Relaxed surfaces of CaYHf2N4 (P2/m)

Miller indices refer to the conventional cell with roughly a = 5.7 Å, b = 3.3 Å, c = 5.8 Å, beta = 109.0°. A slab's termination, or an adsorbate's site, needn't be the most stable one. Unless it was free, the lattice is the bulk crystal's, which may come from another functional.

A (10-1) slab (3 Ca, 6 Hf, 12 N and 3 Y atoms), relaxed in r2SCAN with the first 8 atoms held:
24
Lattice="3.2848 0 0 0 6.6969 0 0 0 27.1813" pbc="T T F"
N 1.642 1.642 12.331
Hf 0 0.122 12.415
Ca 0 3.47 12.415
N 1.642 5.298 12.498
N 0 0.071 14.661
Y 1.642 1.857 14.755
Hf 1.642 5.205 14.755
N 0 3.643 14.85
Ca 0 0.018 7.6
N 1.642 4.823 7.75
N 1.642 1.849 7.866
Hf 0 3.362 7.888
N 0 3.299 9.965
N 0 0.174 10.126
Hf 1.642 1.694 10.078
Y 1.642 5.123 10.094
Ca 0 0.213 17.057
Hf 0 3.622 17.076
N 1.642 5.111 17.085
N 1.642 2.055 17.203
Hf 1.642 1.941 19.264
N 0 3.508 19.361
Y 1.642 5.308 19.433
N 0 0.424 19.48

A (111) slab (5 Ca, 10 Hf, 20 N and 5 Y atoms), relaxed in r2SCAN:
40
Lattice="6.5662 0 0 0.0112 6.6891 0 0 0 24.8904" pbc="T T F"
Ca 1.641 1.623 7.631
N 6.551 6.456 7.709
Y 4.937 1.629 7.767
N 3.31 3.438 7.85
N 3.315 6.475 7.773
N 6.554 3.433 7.861
Hf 1.633 4.976 7.932
Hf 4.938 4.98 7.923
N 1.657 4.897 10
N 4.916 4.884 9.987
Ca 0.003 0.022 10.141
Y 3.276 0.039 10.144
N 4.917 1.787 10.103
Hf 0.011 3.294 10.129
Hf 3.281 3.31 10.119
N 1.659 1.808 10.178
N 3.277 3.273 12.324
Hf 1.646 1.734 12.445
Hf 4.929 1.734 12.445
N 0.019 3.289 12.351
Y 1.651 5.079 12.445
Ca 4.934 5.079 12.445
N 3.272 0.179 12.539
N 0.014 0.195 12.567
N 1.632 1.661 14.713
Y 0.015 3.43 14.746
Ca 3.288 3.446 14.749
Hf 0.01 0.158 14.771
Hf 3.28 0.174 14.762
N 4.94 1.682 14.787
N 1.645 5.261 14.891
N 4.953 5.274 14.904
N 3.303 0.036 17.029
N 6.547 0.03 17.04
Hf 1.669 5.181 16.959
Hf 4.931 5.178 16.967
Y 4.92 1.839 17.124
N 6.554 3.683 17.118
N 3.317 3.702 17.182
Ca 1.65 1.846 17.259
